Relaxed crystal structures

BaY2TiO6 (P63/mcm), relaxed in r2SCAN:
{"group": "P6_3/mcm", "cell": {"a": 5.667, "c": 12.942}, "sites": [["Ba", "2a", 0, 0, 0.25], ["Y", "4d", "1/3", "2/3", 0], ["Ti", "2b", 0, 0, 0], ["O", "12k", 0.2951, 0, 0.0829]]}

BaY2TiO6 (P21), relaxed in r2SCAN:
{"group": "P2_1", "cell": {"a": 5.633, "b": 5.802, "c": 8.249, "beta": 90.42}, "sites": [["Ba", "2a", 0.7579, 0.97, 0.5003], ["Y", "2a", 0.7448, 0.06, 0.0003], ["Y", "2a", 0.2522, 0.0028, 0.2454], ["Ti", "2a", 0.2372, -0.0041, 0.7648], ["O", "2a", 0.4351, 0.273, 0.8212], ["O", "2a", 0.081, 0.6948, 0.7385], ["O", "2a", 0.952, 0.1679, 0.7429], ["O", "2a", 0.5314, 0.8068, 0.8264], ["O", "2a", 0.1346, 0.9461, 0.9941], ["O", "2a", 0.2906, 0.0002, 0.5262]]}

BaY2TiO6 (Cmc21), relaxed in r2SCAN:
{"group": "Cmc2_1", "cell": {"a": 9.07, "b": 12.115, "c": 5.689}, "sites": [["Ba", "4a", 0, 0.3849, 0], ["Y", "8b", 0.1974, 0.0981, -0.0171], ["Ti", "4a", 0, 0.186, 0.4558], ["O", "8b", 0.3134, 0.0027, 0.2386], ["O", "8b", 0.1603, 0.2581, 0.3474], ["O", "4a", 0, 0.1767, 0.7819], ["O", "4a", 0, 0.061, 0.2747]]}

BaY2TiO6 (Cmcm), relaxed in r2SCAN:
{"group": "Cmcm", "cell": {"a": 3.786, "b": 25.551, "c": 5.753}, "sites": [["Ba", "4c", 0, 0.4379, 0.25], ["Y", "4c", 0, 0.6466, 0.25], ["Y", "4c", 0, 0.7795, 0.25], ["Ti", "4c", 0, 0.053, 0.25], ["O", "4a", 0, 0, 0], ["O", "4c", 0, 0.5538, 0.25], ["O", "8f", 0, 0.1128, 0.0286], ["O", "8f", 0, 0.7097, -0.0027]]}

CaY2TiO6 (Cmcm), relaxed in r2SCAN:
{"group": "Cmcm", "cell": {"a": 3.72, "b": 25.499, "c": 5.555}, "sites": [["Ca", "4c", 0, 0.4448, 0.25], ["Y", "4c", 0, 0.6454, 0.25], ["Y", "4c", 0, 0.7805, 0.25], ["Ti", "4c", 0, 0.053, 0.25], ["O", "4a", 0, 0, 0], ["O", "4c", 0, 0.5515, 0.25], ["O", "8f", 0, 0.1104, 0.0143], ["O", "8f", 0, 0.7093, -0.0011]]}

BaY2TiO6 (P42/n), relaxed in r2SCAN:
{"group": "P4_2/n", "origin": 2, "cell": {"a": 8.188, "c": 8.102}, "sites": [["Ba", "4e", 0.25, 0.75, 0.7717], ["Y", "2a", 0.25, 0.25, 0.25], ["Y", "2b", 0.25, 0.25, 0.75], ["Y", "4c", 0, 0, 0], ["Ti", "4d", 0, 0, 0.5], ["O", "8g", -0.0533, 0.5549, 0.2336], ["O", "8g", -0.2357, -0.0483, 0.5602], ["O", "8g", -0.2678, 0.0334, -0.0391]]}

BaY2TiO6 (C2/m), relaxed in r2SCAN:
{"group": "C2/m", "cell": {"a": 98.299, "b": 3.812, "c": 5.805, "beta": 91.68}, "sites": [["Ba", "4i", 0.0146, 0.5, 0.7468], ["Ba", "4i", 0.0442, 0.5, 0.2533], ["Ba", "4i", 0.073, 0.5, 0.7682], ["Ba", "4i", 0.105, 0.5, 0.2754], ["Ti", "4i", 0.0145, 0, 0.2415], ["Ti", "4i", 0.0438, 0, 0.7394], ["Ti", "4i", 0.0741, 0, 0.2535], ["Ti", "4i", 0.1019, 0, 0.7689], ["O", "2a", 0, 0, 0], ["O", "2c", 0, 0, 0.5], ["O", "4i", 0.0146, 0.5, 0.2628], ["O", "4i", 0.0439, 0.5, 0.7829], ["O", "4i", 0.0737, 0.5, 0.2944], ["O", "4i", 0.1026, 0.5, 0.8087], ["O", "4i", 0.0286, 0, 0.0244], ["O", "4i", 0.0297, 0, 0.5186], ["O", "4i", 0.0597, 0, 0.0357], ["O", "4i", 0.0579, 0, 0.537], ["O", "4i", 0.0884, 0, 0.0497], ["O", "4i", 0.0882, 0, 0.5444], ["O", "4i", 0.1162, 0, 0.5695], ["O", "4i", 0.1202, 0, 1.0125], ["Y", "4i", 0.1267, 0.5, 0.7742], ["Y", "4i", 0.1423, 0, 0.239], ["Y", "4i", 0.1608, 0.5, 0.6764], ["O", "4i", 0.1453, 0.5, -0.0204], ["O", "4i", 0.1378, 0.5, 0.4588], ["O", "4i", 0.1593, 0, 0.469], ["O", "4i", 0.1731, 0, -0.0775], ["Y", "4i", 0.1831, 0.5, 0.1658], ["Y", "4i", 0.1912, 0, 0.6735], ["O", "4i", 0.1817, 0.5, 0.5559], ["O", "4i", 0.1926, 0, 0.2847], ["O", "4i", 0.2025, 0.5, -0.0508], ["Y", "4i", 0.2142, 0, 0.2096], ["Y", "4i", 0.223, 0.5, 0.7188], ["O", "4i", 0.2135, 0, 0.6093], ["O", "4i", 0.2236, 0.5, 0.3221], ["O", "4i", 0.2344, 0, -0.0171], ["Y", "4i", 0.2455, 0.5, 0.2452], ["O", "4i", 0.2449, 0.5, 0.6418]]}

BaY2TiO6 (C2/m), relaxed in r2SCAN:
{"group": "C2/m", "cell": {"a": 20.598, "b": 3.726, "c": 8.266, "beta": 100.4}, "sites": [["Ba", "2a", 0, 0, 0], ["Ba", "2c", 0, 0, 0.5], ["Y", "4i", 0.2006, 0, 0.1123], ["Y", "4i", 0.1907, 0, 0.587], ["Ti", "4i", 0.0958, 0.5, 0.2956], ["O", "4i", 0.0075, 0.5, 0.2442], ["O", "4i", 0.1131, 0, 0.3081], ["O", "4i", 0.1257, 0.5, 0.0898], ["O", "4i", 0.1124, 0.5, 0.5326], ["O", "4i", 0.2715, 0.5, 0.1366], ["O", "4i", 0.2534, 0.5, 0.6231]]}

BaY2TiO6 (Pnma), relaxed in r2SCAN:
{"group": "Pnma", "cell": {"a": 18.08, "b": 3.7, "c": 8.925}, "sites": [["Ba", "4c", 0.219, 0.25, 0.6698], ["Y", "4c", 0.0858, 0.75, 0.9774], ["Y", "4c", 0.0206, 0.25, 0.6638], ["Ti", "4c", 0.1315, 0.25, 0.2763], ["O", "4c", 0.026, 0.25, 0.9059], ["O", "4c", 0.1064, 0.75, 0.718], ["O", "4c", 0.105, 0.75, 0.2443], ["O", "4c", 0.161, 0.25, 0.0703], ["O", "4c", 0.0464, 0.25, 0.4122], ["O", "4c", 0.2177, 0.25, 0.3671]]}

BaY2TiO6 (R3), relaxed in r2SCAN:
{"group": "R3", "cell": {"a": 5.742, "c": 116.347}, "sites": [["Ba", "3a", 0, 0, -0.0009], ["Ba", "3a", "2/3", "1/3", 0.0188], ["Ba", "3a", "1/3", "2/3", 0.0386], ["Ba", "3a", 0, 0, 0.0587], ["Ba", "3a", "2/3", "1/3", 0.0787], ["Ba", "3a", "1/3", "2/3", 0.0988], ["Ba", "3a", 0, 0, 0.1188], ["Ba", "3a", "2/3", "1/3", 0.1376], ["Ti", "3a", "1/3", "2/3", 0.0074], ["Ti", "3a", 0, 0, 0.0278], ["Ti", "3a", "2/3", "1/3", 0.0479], ["Ti", "3a", "1/3", "2/3", 0.0679], ["Ti", "3a", 0, 0, 0.0879], ["Ti", "3a", "2/3", "1/3", 0.1078], ["Ti", "3a", "1/3", "2/3", 0.1282], ["Ti", "3a", "1/3", "2/3", 0.3212], ["Y", "3a", 0, 0, 0.1506], ["Y", "3a", "2/3", "1/3", 0.1725], ["Y", "3a", "1/3", "2/3", 0.194], ["Y", "3a", 0, 0, 0.2157], ["Y", "3a", "2/3", "1/3", 0.2376], ["Y", "3a", "1/3", "2/3", 0.2595], ["Y", "3a", 0, 0, 0.2805], ["Y", "3a", "2/3", "1/3", 0.3014], ["Y", "3a", "1/3", "2/3", 0.1552], ["Y", "3a", 0, 0, 0.1784], ["Y", "3a", "2/3", "1/3", 0.2006], ["Y", "3a", "1/3", "2/3", 0.2222], ["Y", "3a", 0, 0, 0.2438], ["Y", "3a", "2/3", "1/3", 0.2657], ["Y", "3a", "1/3", "2/3", 0.2881], ["Y", "3a", 0, 0, 0.3089], ["O", "9b", 0.4708, -0.0061, -0.0001], ["O", "9b", 0.1699, 0.3241, 0.0198], ["O", "9b", 0.8268, 0.6582, 0.0399], ["O", "9b", 0.4967, -0.0083, 0.0599], ["O", "9b", 0.1618, 0.3251, 0.0799], ["O", "9b", 0.8316, 0.6595, 0.0999], ["O", "9b", 0.4918, -0.0046, 0.1199], ["O", "9b", 0.2041, 0.3607, 0.1405], ["O", "9b", 0.3049, 0.0061, 0.1639], ["O", "9b", 0.3692, 0.3286, 0.1862], ["O", "9b", 0.6256, 0.6667, 0.2078], ["O", "9b", 0.7076, 0.0018, 0.2295], ["O", "9b", 0.9604, 0.3326, 0.2514], ["O", "9b", 0.0397, 0.6599, 0.2733], ["O", "9b", 0.2881, 0.0093, 0.2943], ["O", "9b", 0.0226, 0.6141, 0.3136]]}

BaY2TiO6 (R3), relaxed in r2SCAN:
{"group": "R3", "cell": {"a": 5.747, "c": 28.774}, "sites": [["Ba", "3a", 0, 0, -0.003], ["Ba", "3a", "2/3", "1/3", 0.0702], ["Ti", "3a", "1/3", "2/3", 0.0307], ["Ti", "3a", "1/3", "2/3", 0.2841], ["Y", "3a", 0, 0, 0.1207], ["Y", "3a", "1/3", "2/3", 0.1414], ["Y", "3a", "2/3", "1/3", 0.2062], ["Y", "3a", 0, 0, 0.2362], ["O", "9b", 0.4639, -0.0011, -0.0026], ["O", "9b", 0.2156, 0.3632, 0.079], ["O", "9b", 0.3049, 0.0152, 0.1718], ["O", "9b", 0.0223, 0.6227, 0.2526]]}

Ba4Y2Ti4O15 (R3), relaxed in r2SCAN:
{"group": "R3", "cell": {"a": 5.694, "c": 71.233}, "sites": [["Ba", "3a", 0, 0, 0.002], ["Ba", "3a", "2/3", "1/3", 0.0329], ["Ba", "3a", "1/3", "2/3", 0.0665], ["Ba", "3a", 0, 0, 0.0988], ["Ba", "3a", "2/3", "1/3", 0.1311], ["Ba", "3a", "1/3", "2/3", 0.1634], ["Ba", "3a", 0, 0, 0.1965], ["Ba", "3a", "2/3", "1/3", 0.229], ["Ti", "3a", "1/3", "2/3", 0.0193], ["Ti", "3a", 0, 0, 0.0514], ["Ti", "3a", "2/3", "1/3", 0.0835], ["Ti", "3a", "1/3", "2/3", 0.116], ["Ti", "3a", 0, 0, 0.1485], ["Ti", "3a", "2/3", "1/3", 0.1808], ["Ti", "3a", "1/3", "2/3", 0.2126], ["Ti", "3a", "1/3", "2/3", 0.3154], ["Y", "3a", 0, 0, 0.2492], ["Y", "3a", "1/3", "2/3", 0.2557], ["Y", "3a", "2/3", "1/3", 0.2829], ["Y", "3a", 0, 0, 0.3102], ["O", "9b", 0.4661, -0.0099, 0.0002], ["O", "9b", 0.1759, 0.3371, 0.0334], ["O", "9b", 0.8333, 0.6711, 0.0657], ["O", "9b", 0.5033, 0.0051, 0.0981], ["O", "9b", 0.1686, 0.3386, 0.1305], ["O", "9b", 0.8379, 0.6722, 0.1629], ["O", "9b", 0.4973, 0.0066, 0.1952], ["O", "9b", 0.2025, 0.3569, 0.2282], ["O", "9b", 0.3527, 0.0393, 0.2634], ["O", "9b", 0.0222, 0.6212, 0.3019]]}

BaY2TiO6 (Pc), relaxed in r2SCAN:
{"group": "Pn", "cell": {"a": 5.712, "b": 5.864, "c": 8.081, "beta": 91.03}, "sites": [["Ba", "2a", 0.005, 0.7372, 0.75], ["Y", "2a", 0.9748, 0.8136, 0.2524], ["Y", "2a", 0.4997, 0.732, 0.4983], ["Ti", "2a", 0.5025, 0.748, 0.0005], ["O", "2a", 0.7344, 0.0002, 0.0513], ["O", "2a", 0.3349, 0.466, 0.941], ["O", "2a", 0.2633, 0.9894, 0.96], ["O", "2a", 0.7875, 0.5715, 0.066], ["O", "2a", 0.3653, 0.7355, 0.2332], ["O", "2a", 0.5611, 0.7964, 0.769]]}

BaY2TiO6 (R3), relaxed in r2SCAN:
{"group": "R3", "cell": {"a": 5.818, "c": 14.152}, "sites": [["Ba", "3a", 0, 0, 0.26], ["Y", "3a", 0, 0, 0.7922], ["Y", "3a", 0, 0, 0.5067], ["Ti", "3a", 0, 0, 0.0106], ["O", "9b", 0.4649, 0.0382, 0.2502], ["O", "9b", 0.5998, -0.0298, 0.7505]]}

BaY2TiO6 (Pnma), relaxed in r2SCAN:
{"group": "Pnma", "cell": {"a": 19.814, "b": 3.956, "c": 7.812}, "sites": [["Ba", "4c", 0.2197, 0.25, 0.1828], ["Y", "4c", 0.4245, 0.25, 0.4404], ["Y", "4c", 0.4481, 0.25, 0.8684], ["Ti", "4c", 0.1295, 0.25, 0.6472], ["O", "4c", 0.0126, 0.25, 0.8654], ["O", "4c", 0.0529, 0.25, 0.481], ["O", "4c", 0.1497, 0.25, 0.8772], ["O", "4c", 0.2054, 0.25, 0.5314], ["O", "4c", 0.3686, 0.25, 0.6797], ["O", "4c", 0.3895, 0.25, 0.1523]]}

BaY2TiO6 (Pnma), relaxed in r2SCAN+rVV10:
{"group": "Pnma", "cell": {"a": 19.639, "b": 3.947, "c": 7.799}, "sites": [["Ba", "4c", 0.2212, 0.25, 0.1849], ["Y", "4c", 0.4238, 0.25, 0.4409], ["Y", "4c", 0.4477, 0.25, 0.8683], ["Ti", "4c", 0.1293, 0.25, 0.6477], ["O", "4c", 0.0132, 0.25, 0.8651], ["O", "4c", 0.0526, 0.25, 0.4808], ["O", "4c", 0.1512, 0.25, 0.8774], ["O", "4c", 0.2054, 0.25, 0.53], ["O", "4c", 0.3677, 0.25, 0.68], ["O", "4c", 0.3894, 0.25, 0.1529]]}
